Relaxed point defects in Pd8Sn2As (P4/mmm)

Each is one defect in a periodic cell, named by the atoms that it adds and removes. Nearby atoms may have rearranged, and its site needn't be the most stable one. Unless it was free, the lattice is the bulk crystal's, which may come from another functional.

One interstitial C atom (As2CPd16Sn4), relaxed in r2SCAN with the lattice free:
23
Lattice="-4.0159 -4.0159 0 -8.0318 0 0 20.0796 0.0001 -11.4187" pbc="T T T"
As 11.987 -0.061 -11.392
As 16.003 -0.061 -11.39
Pd 7.999 -2.068 -9.891
Pd 11.959 -2.07 -9.891
Pd 13.996 -0.089 -9.891
Pd 9.978 -0.033 -9.891
Sn 5.963 -2.069 -7.984
Sn 9.979 -2.069 -7.984
Pd 7.971 -0.061 -7.685
Pd 11.987 -0.061 -7.74
Pd 1.94 -3.553 -5.682
Pd 4.479 -2.062 -5.682
Pd 7.447 -2.076 -5.682
Pd 1.954 -0.585 -5.682
C 3.955 -0.061 -5.682
Pd -0.061 -0.061 -3.678
Pd 3.955 -0.061 -3.623
Sn -2.069 -2.069 -3.379
Sn 1.947 -2.069 -3.379
Pd -4.104 -2.07 -1.473
Pd -0.033 -2.068 -1.473
Pd -2.068 -0.089 -1.473
Pd 1.946 -0.034 -1.473
